Relaxed structures: CuHg2InSe4

In CuHg2InSe4, every Se atom was replaced by S or Te. Each began in the structure of CuHg2InSe4, and the atoms and the lattice relaxed within its symmetry.

CuHg2InSe4 (Cm), relaxed in PBEsol (our DFT code):
{"group": "Cm", "cell": {"a": 15.606, "b": 4.199, "c": 7.245, "beta": 117.6}, "sites": [["Cu", "2a", 0.0022, 0, 0.0027], ["Hg", "2a", 0.241, 0.5, 0.4214], ["Hg", "2a", 0.2437, 0, 0.8793], ["In", "2a", 0.4948, 0, 0.4707], ["Se", "2a", 0.0524, 0.5, 0.1847], ["Se", "2a", 0.0525, 0, 0.7281], ["Se", "2a", 0.3071, 0, 0.2947], ["Se", "2a", 0.3288, 0.5, 0.8247]]}

CuHg2InSe4 (Cm), relaxed in vdW-DF3-opt1 (Quantum ESPRESSO):
{"group": "Cm", "cell": {"a": 15.691, "b": 4.212, "c": 7.266, "beta": 117.47}, "sites": [["Cu", "2a", 0.4964, 0.5, 0.9935], ["Hg", "2a", 0.2574, 0, 0.5744], ["Hg", "2a", 0.2591, 0.5, 0.1279], ["In", "2a", 0.0065, 0.5, 0.5319], ["Se", "2a", 0.1693, 0, 0.1705], ["Se", "2a", 0.1932, 0.5, 0.7079], ["Se", "2a", 0.4461, 0, 0.8134], ["Se", "2a", 0.4492, 0.5, 0.2741]]}

CuHg2InSe4 (Cm), relaxed in HISS (our DFT code):
{"group": "Cm", "cell": {"a": 15.628, "b": 4.22, "c": 7.291, "beta": 117.54}, "sites": [["Cu", "2a", 0.0006, 0, 0.0023], ["Hg", "2a", 0.2404, 0.5, 0.4176], ["Hg", "2a", 0.246, 0, 0.8858], ["In", "2a", 0.4961, 0, 0.4726], ["Se", "2a", 0.053, 0, 0.7192], ["Se", "2a", 0.0534, 0.5, 0.194], ["Se", "2a", 0.3098, 0, 0.2983], ["Se", "2a", 0.3233, 0.5, 0.8167]]}

CuHg2InS4 (Cm), relaxed in HISS (our DFT code):
{"group": "Cm", "cell": {"a": 14.952, "b": 4.038, "c": 6.961, "beta": 117.39}, "sites": [["Cu", "2a", 0.4993, 0.5, 0.9974], ["Hg", "2a", 0.237, 0.5, 0.4138], ["Hg", "2a", 0.2492, 0, 0.8926], ["In", "2a", 0.4966, 0, 0.475], ["S", "2a", 0.0515, 0.5, 0.1937], ["S", "2a", 0.054, 0, 0.717], ["S", "2a", 0.3118, 0, 0.303], ["S", "2a", 0.3232, 0.5, 0.814]]}

CuHg2InTe4 (Cm), relaxed in vdW-DF3-opt1 (Quantum ESPRESSO):
{"group": "Cm", "cell": {"a": 16.76, "b": 4.498, "c": 7.78, "beta": 117.66}, "sites": [["Cu", "2a", 0.0023, 0, 0.0032], ["Hg", "2a", 0.2421, 0, 0.877], ["Hg", "2a", 0.243, 0.5, 0.4241], ["In", "2a", 0.4944, 0, 0.4688], ["Te", "2a", 0.0527, 0, 0.7297], ["Te", "2a", 0.0548, 0.5, 0.1855], ["Te", "2a", 0.3052, 0, 0.2919], ["Te", "2a", 0.328, 0.5, 0.8261]]}

CuHg2InTe4 (Cm), relaxed in HISS (our DFT code):
{"group": "Cm", "cell": {"a": 16.693, "b": 4.5, "c": 7.78, "beta": 117.7}, "sites": [["Cu", "2a", 0.5, 0.5, 0.0012], ["Hg", "2a", 0.2415, 0.5, 0.4176], ["Hg", "2a", 0.2457, 0, 0.8848], ["In", "2a", 0.4963, 0, 0.4728], ["Te", "2a", 0.0544, 0.5, 0.1922], ["Te", "2a", 0.0546, 0, 0.7256], ["Te", "2a", 0.3076, 0, 0.2959], ["Te", "2a", 0.3225, 0.5, 0.8162]]}

CuHg2InS4 (Cm), held on the lattice of CuHg2InSe4, relaxed in PBEsol (our DFT code):
{"group": "Cm", "cell": {"a": 15.606, "b": 4.199, "c": 7.245, "beta": 117.6}, "sites": [["Cu", "2a", 0.4951, 0.5, 0.9918], ["Hg", "2a", 0.236, 0.5, 0.4112], ["Hg", "2a", 0.2557, 0, 0.8995], ["In", "2a", 0.4961, 0, 0.4772], ["S", "2a", 0.0488, 0.5, 0.1884], ["S", "2a", 0.0539, 0, 0.7227], ["S", "2a", 0.3112, 0, 0.3026], ["S", "2a", 0.3257, 0.5, 0.813]]}

CuHg2InS4 (Cm), held on the lattice of CuHg2InSe4, relaxed in r2SCAN (our DFT code) (doubtful: this method may have relaxed the cell to another structure than the given one):
{"group": "Cm", "cell": {"a": 15.747, "b": 4.228, "c": 7.298, "beta": 117.49}, "sites": [["Cu", "2a", 0.488, 0.5, 0.0506], ["Hg", "2a", 0.2446, 0.5, 0.4147], ["Hg", "2a", 0.2469, 0, 0.8744], ["In", "2a", 0.4954, 0, 0.4652], ["S", "2a", 0.0518, 0.5, 0.1929], ["S", "2a", 0.0564, 0, 0.6898], ["S", "2a", 0.3132, 0, 0.2976], ["S", "2a", 0.3263, 0.5, 0.8211]]}

CuHg2InS4 (Cm), held on the lattice of CuHg2InSe4, relaxed in HISS (our DFT code) (doubtful: this method may have relaxed the cell to another structure than the given one):
{"group": "Cm", "cell": {"a": 15.619, "b": 4.224, "c": 7.283, "beta": 117.51}, "sites": [["Cu", "2a", 0.0115, 0, 0.9508], ["Hg", "2a", 0.2526, 0.5, 0.1235], ["Hg", "2a", 0.2556, 0, 0.588], ["In", "2a", 0.0033, 0.5, 0.5324], ["S", "2a", 0.1803, 0, 0.1874], ["S", "2a", 0.1859, 0.5, 0.7007], ["S", "2a", 0.4435, 0.5, 0.3144], ["S", "2a", 0.4447, 0, 0.7964]]}
